Relaxed crystal structures

Na4Co3O8 (P1), relaxed in r2SCAN+U:
{"group": "P1", "cell": {"a": 5.284, "b": 5.375, "c": 6.786, "alpha": 107.02, "beta": 104.01, "gamma": 108.19}, "sites": [["Na", "1a", 0, 0, 0], ["Na", "1a", 0.1041, 0.6172, 0.1985], ["Na", "1a", 0.2496, 0.281, 0.4976], ["Na", "1a", 0.6447, 0.1568, 0.2712], ["Co", "1a", 0.3862, 0.9024, 0.7247], ["Co", "1a", 0.4821, 0.4876, 0.9978], ["Co", "1a", 0.7629, 0.7676, 0.4927], ["O", "1a", 0.0262, 0.5973, 0.5245], ["O", "1a", 0.1729, 0.1084, 0.7497], ["O", "1a", 0.3352, 0.741, 0.9409], ["O", "1a", 0.4027, 0.4153, 0.2368], ["O", "1a", 0.4984, 0.9715, 0.5111], ["O", "1a", 0.6283, 0.6953, 0.6987], ["O", "1a", 0.68, 0.2426, 0.9543], ["O", "1a", 0.8382, 0.8494, 0.2715]]}

Be5Co3O8 (C2), relaxed in r2SCAN+U:
{"group": "C2", "cell": {"a": 5.836, "b": 8.025, "c": 6.508, "beta": 116.63}, "sites": [["Co", "2a", 0, 0, 0], ["Co", "4c", 0.3762, 0.2451, 0.2391], ["Be", "2a", 0, 0.4922, 0], ["Be", "4c", 0.2474, -0.0011, 0.5154], ["Be", "4c", 0.393, 0.7466, 0.273], ["O", "4c", 0.1243, 0.1214, 0.293], ["O", "4c", 0.1541, 0.6091, 0.2399], ["O", "2b", 0, 0.8927, 0.5], ["O", "2b", 0, 0.3765, 0.5], ["O", "4c", 0.8024, 0.3685, 0.0471]]}

Be3Co2O5 (Cc), relaxed in r2SCAN+U:
{"group": "Cc", "cell": {"a": 9.688, "b": 5.119, "c": 7.538, "beta": 112.65}, "sites": [["Co", "4a", 0, 0.1644, 0], ["Co", "4a", 0.2082, 0.166, 0.4248], ["Be", "4a", 0.3952, 0.1805, 0.8188], ["Be", "4a", 0.5974, 0.1411, 0.2098], ["Be", "4a", 0.8037, 0.1697, 0.6133], ["O", "4a", 0.862, 0.1333, 0.1317], ["O", "4a", 0.0388, 0.2138, 0.5016], ["O", "4a", 0.2432, 0.2078, 0.8851], ["O", "4a", 0.4357, 0.1249, 0.2606], ["O", "4a", 0.6643, 0.1455, 0.6859]]}

CoGeO3 (Fddd), relaxed in r2SCAN+U:
{"group": "Fddd", "origin": 2, "cell": {"a": 6.026, "b": 7.73, "c": 17.892}, "sites": [["Co", "16g", 0.125, 0.125, 0.698], ["Ge", "16g", 0.125, 0.125, 0.0455], ["O", "16e", 0.9185, 0.125, 0.125], ["O", "32h", 0.6135, 0.382, 0.0248]]}

CoGeO3 (Fdd2), relaxed in r2SCAN+U:
{"group": "Fdd2", "cell": {"a": 5.682, "b": 8.774, "c": 16.877}, "sites": [["Co", "8a", 0, 0, 0.003], ["Co", "8a", 0, 0, 0.1715], ["Ge", "8a", 0, 0, 0.4984], ["Ge", "8a", 0, 0, 0.8307], ["O", "16b", 0.0055, 0.2865, 0.0062], ["O", "16b", 0.2521, 0.0381, 0.0798], ["O", "16b", 1.0067, 0.2303, 0.1705]]}

CoTcO3 (Fddd), relaxed in r2SCAN+U:
{"group": "Fddd", "origin": 2, "cell": {"a": 6.302, "b": 7.923, "c": 17.593}, "sites": [["Co", "16g", 0.125, 0.125, 0.7026], ["Tc", "16g", 0.125, 0.125, 0.0541], ["O", "16e", 0.8782, 0.125, 0.125], ["O", "32h", 0.611, 0.3783, 0.0278]]}

CaCoO2 (Fd-3m), relaxed in r2SCAN:
{"group": "Fd-3m", "origin": 2, "cell": {"a": 9.001}, "sites": [["Ca", "16c", 0, 0, 0], ["Co", "16d", 0.5, 0.5, 0.5], ["O", "32e", 0.2575, 0.2575, 0.2575]]}
